Relaxed structures from a DFT study of interstitial O in amorphous InGaZnO4 (cooled at 270 K/ps)

They can include metastable forms and reference structures, such as a clean host or a free molecule. Learned potentials proposed many of the starting structures, and made any amorphous part.

A periodic cell (Ga24In24O97Zn24, charge -2), relaxed in r2SCAN:
169
Lattice="12.8664 0 0 0 12.8664 0 0 0 12.8664" pbc="T T T"
O 0.6 6.342 0
Zn 2.4 5.635 0.077
O 3.934 6.756 0.1
O 0.762 11.405 0.103
O 6.758 6.747 0.372
O 9.746 6.648 0.585
Ga 3.712 8.787 0.631
Zn 9.653 10.66 0.564
Zn 8.978 3.051 0.938
O 11.673 4.356 0.851
Zn 10.645 0.571 1.036
Zn 8.06 8.069 1.034
O 8.163 11.77 1.119
O 3.83 10.808 1.19
O 5.067 1.28 1.272
O 5.192 4.072 1.335
Zn 5.112 12.269 1.305
In 3.511 2.642 1.434
Ga 0.229 3.286 1.397
O 1.984 4.187 1.396
O 12.354 1.512 1.453
O 2.107 1.136 1.616
O 7.865 1.622 1.618
In 0.255 10 1.58
Ga 10.606 5.577 1.779
Zn 5.184 6.257 1.767
O 1.818 8.644 1.801
O 11.012 9.931 2.077
Zn 6.25 2.435 2.195
O 9.228 4.429 2.325
O 4.469 8.284 2.28
Zn 8.077 12.781 2.747
O 10.189 0.184 2.902
O 8.232 8.5 2.939
In 4.716 10.217 3.109
O 0.4 11.612 3.091
In 0.78 0.91 3.197
Ga 2.16 4.622 3.25
O 3.712 5.792 3.151
O 11.089 6.723 3.152
O 5.91 11.926 3.249
O 6.596 6.246 3.33
Zn 11.32 11.55 3.274
O 0.503 3.389 3.37
Ga 7.863 4.882 3.461
In 2.718 7.715 3.519
O 1.205 6.158 3.628
In 10.19 8.678 3.606
O 3.421 3.208 3.673
O 6.643 3.476 3.7
Zn 4.951 4.586 4.036
Ga 6.937 7.931 4.166
Ga 12.475 6.605 4.376
O 3.096 10.194 4.428
O 8.023 0.684 4.54
O 5.661 9.139 4.613
Zn 1.627 11.321 4.646
O 10.677 10.524 4.74
O 2.154 0.482 4.811
In 10.113 1.193 4.777
O 12.275 1.235 4.796
O 12.817 8.35 4.918
Zn 3.534 1.856 5.098
Ga 12.461 3.294 5.053
Zn 7.081 2.362 5.214
O 10.574 3.187 5.17
O 8.381 4.977 5.196
In 6.353 12.284 5.363
O 5.421 1.308 5.563
O 12.288 5.2 5.6
O 2.991 7.717 5.611
O 10.283 8.168 5.693
O 5.565 4.734 5.871
O 7.49 7.478 5.867
Ga 11.652 9.512 6.078
O 7.622 10.798 6.055
Zn 9.417 11.263 6.079
In 4.154 9.404 6.163
O 0.39 11.484 6.214
O 0.966 2.832 6.299
Ga 9.463 4.089 6.431
Ga 7.047 5.768 6.412
Zn 1.318 7.948 6.42
In 0.772 0.712 6.473
O 9.858 0.301 6.707
O 8.221 2.728 6.77
O 4.958 11.407 6.93
O 3.606 2.626 6.952
Ga 9.103 7.625 6.981
Ga 4.593 4.31 7.366
Ga 12.226 5.467 7.439
O 0.087 9.185 7.436
O 10.748 10.629 7.377
O 8.634 5.818 7.498
O 5.532 8.843 7.629
O 7.057 0.237 7.662
In 5.353 1.471 7.731
Ga 8.59 1.205 7.795
Ga 1.96 3.301 7.838
O 0.749 6.694 7.817
O 2.758 9.975 7.794
Ga 1.058 10.792 7.847
O 10.73 4.126 7.852
O 2.979 4.873 7.97
O 10.945 6.83 7.993
In 6.878 10.411 7.954
Zn 11.189 12.467 8.024
O 12.289 1.218 8.13
O 5.875 5.908 8.085
O 2.025 12.529 8.08
O 8.611 8.866 8.291
Ga 3.794 11.668 8.42
O 0.337 4.214 8.538
O 5.623 3.361 8.624
Ga 11.879 2.904 8.795
Ga 5.299 7.535 8.809
In 12.29 8.014 9.084
Zn 9.868 10.184 9.089
O 4.466 0.399 9.197
In 2.074 6.099 9.344
In 9.77 5.635 9.376
O 9.264 1.552 9.46
O 2.034 2.313 9.475
Ga 6.476 4.793 9.476
O 3.614 7.475 9.484
O 8.194 4.328 9.739
O 0.861 10.592 9.739
Zn 1.524 0.399 9.813
O 10.67 11.866 9.805
In 2.643 9.288 9.954
O 7.283 10.481 9.993
O 4.109 10.747 10.043
O 6.316 7.672 10.293
O 1.078 7.765 10.34
O 11.069 9.195 10.277
Zn 7.983 8.668 10.395
O 11.404 3.066 10.556
O 11.48 6.171 10.654
In 10.766 0.872 10.839
Zn 8.375 2.721 10.779
O 8.915 6.969 10.784
O 12.796 0.31 10.965
O 1.914 4.91 11.04
O 5.555 5.246 11.012
Ga 2.254 3.109 11.1
In 4.639 0.77 11.224
Zn 5.728 10.451 11.203
In 12.204 10.966 11.226
O 6.57 1.855 11.391
O 2.652 0.085 11.568
In 12.502 4.675 11.659
Ga 5.493 7.153 11.873
In 10.571 7.862 11.905
O 3.829 2.689 11.975
O 2.415 9.19 12.124
Ga 0.935 7.995 12.222
O 5.791 12.18 12.237
O 0.817 2.848 12.326
In 5.839 3.664 12.294
Zn 8.257 5.843 12.256
O 5.201 8.983 12.349
O 9.508 1.528 12.42
O 7.986 3.97 12.435
O 8.926 9.132 12.514
Zn 2.666 11.22 12.507
O 12.316 9.021 12.593
O 10.861 11.97 12.619
In 7.569 0.436 12.71
In 0.886 0.667 12.81

A periodic cell (Ga24In24O97Zn24, charge -2), relaxed in HSE06:
169
Lattice="12.8664 0 0 0 12.8664 0 0 0 12.8664" pbc="T T T"
Zn 2.406 5.63 0.064
O 3.948 6.75 0.095
O 0.771 11.404 0.109
O 6.766 6.746 0.365
O 9.757 6.627 0.565
Ga 3.731 8.789 0.616
Zn 9.667 10.66 0.574
Zn 8.97 3.059 0.928
O 11.693 4.358 0.86
Zn 10.653 0.551 1.037
Zn 8.084 8.051 1.043
O 8.186 11.799 1.105
O 3.852 10.797 1.183
O 5.05 1.271 1.305
O 5.199 4.051 1.32
Zn 5.144 12.259 1.315
O 12.356 1.508 1.446
In 3.514 2.633 1.429
Ga 0.241 3.274 1.391
O 1.995 4.176 1.392
O 2.08 1.168 1.618
O 7.862 1.63 1.604
In 0.251 10.006 1.577
Ga 10.606 5.57 1.772
Zn 5.192 6.242 1.755
O 1.798 8.67 1.844
O 11.038 9.916 2.107
Zn 6.249 2.44 2.192
O 9.223 4.434 2.325
O 4.445 8.287 2.276
Zn 8.107 12.798 2.738
O 10.209 0.179 2.92
O 8.252 8.472 2.956
O 3.713 5.776 3.136
O 11.09 6.709 3.147
In 4.686 10.212 3.115
O 0.404 11.628 3.095
In 0.768 0.918 3.199
Ga 2.166 4.599 3.242
O 5.911 11.897 3.25
O 6.602 6.235 3.326
Zn 11.332 11.532 3.303
O 0.51 3.377 3.368
Ga 7.869 4.875 3.476
In 2.712 7.67 3.481
O 1.21 6.129 3.636
In 10.204 8.659 3.614
O 3.431 3.206 3.672
O 6.654 3.47 3.709
Zn 4.957 4.581 4.038
Ga 6.927 7.924 4.157
Ga 12.474 6.578 4.366
O 8.03 0.676 4.54
O 3.162 10.336 4.497
O 5.653 9.13 4.594
Zn 1.626 11.366 4.658
O 2.132 0.52 4.814
In 10.118 1.192 4.783
O 12.274 1.243 4.8
O 10.665 10.499 4.752
O 12.769 8.315 4.934
Zn 3.536 1.858 5.106
Ga 12.468 3.286 5.051
Zn 7.081 2.341 5.219
O 10.578 3.179 5.155
O 8.389 4.98 5.21
In 6.34 12.278 5.339
O 2.967 7.785 5.549
O 5.422 1.288 5.582
O 12.288 5.187 5.599
O 10.243 8.162 5.705
O 5.559 4.738 5.876
O 7.454 7.465 5.861
Ga 11.613 9.48 6.096
O 7.601 10.829 6.074
Zn 9.405 11.261 6.08
In 4.155 9.424 6.159
O 0.397 11.521 6.241
O 0.966 2.832 6.309
Ga 9.48 4.075 6.418
Ga 7.044 5.755 6.418
Zn 1.304 7.954 6.397
In 0.768 0.726 6.482
O 9.851 0.303 6.701
O 8.236 2.727 6.762
O 3.613 2.622 6.962
Ga 9.039 7.644 6.967
O 4.974 11.418 6.975
Ga 4.595 4.297 7.368
Ga 12.238 5.475 7.436
O 0.078 9.197 7.425
O 10.735 10.63 7.377
O 8.625 5.853 7.509
O 5.519 8.844 7.62
O 7.059 0.263 7.697
In 5.352 1.459 7.747
Ga 8.594 1.214 7.798
Ga 1.963 3.303 7.842
O 10.727 4.13 7.841
O 0.767 6.701 7.803
O 2.756 9.981 7.798
Ga 1.062 10.797 7.85
O 2.986 4.865 7.98
O 10.98 6.816 8.017
In 6.831 10.442 7.952
Zn 11.181 12.475 8.02
O 12.282 1.23 8.123
O 5.865 5.902 8.085
O 2.028 12.529 8.103
O 8.599 8.884 8.28
Ga 3.782 11.673 8.442
O 0.335 4.221 8.526
O 5.644 3.356 8.608
Ga 11.878 2.916 8.787
Ga 5.268 7.527 8.787
In 12.3 8.032 9.07
Zn 9.879 10.192 9.091
O 4.467 0.404 9.218
In 2.066 6.097 9.334
In 9.774 5.653 9.366
O 9.277 1.556 9.458
O 2.029 2.325 9.479
Ga 6.48 4.794 9.471
O 3.583 7.484 9.451
O 8.202 4.348 9.739
O 0.849 10.574 9.738
Zn 1.53 0.415 9.828
O 10.685 11.881 9.812
In 2.631 9.287 9.953
O 7.26 10.462 9.971
O 4.082 10.747 10.06
O 6.278 7.649 10.273
O 1.067 7.762 10.328
Zn 7.948 8.625 10.289
O 11.073 9.189 10.268
O 11.426 3.056 10.55
O 11.451 6.149 10.689
In 10.78 0.885 10.833
Zn 8.378 2.728 10.764
O 8.909 6.982 10.768
O 12.8 0.311 10.98
O 1.912 4.911 11.026
O 5.571 5.23 11.013
Ga 2.254 3.114 11.104
In 4.639 0.772 11.237
Zn 5.725 10.461 11.204
In 12.206 10.971 11.226
O 6.57 1.855 11.403
O 2.657 0.094 11.587
In 12.496 4.675 11.671
Ga 5.503 7.15 11.876
In 10.558 7.867 11.893
O 3.831 2.688 11.971
O 2.414 9.168 12.131
Zn 8.261 5.843 12.243
Ga 0.919 7.995 12.204
O 5.803 12.197 12.239
O 0.82 2.855 12.326
In 5.845 3.659 12.287
O 5.21 8.978 12.34
O 9.518 1.509 12.414
O 7.987 3.968 12.421
Zn 2.667 11.215 12.516
O 12.313 9.023 12.585
O 8.963 9.123 12.558
O 10.886 11.952 12.628
In 7.58 0.448 12.704
In 0.888 0.662 12.815
O 0.618 6.344 12.854
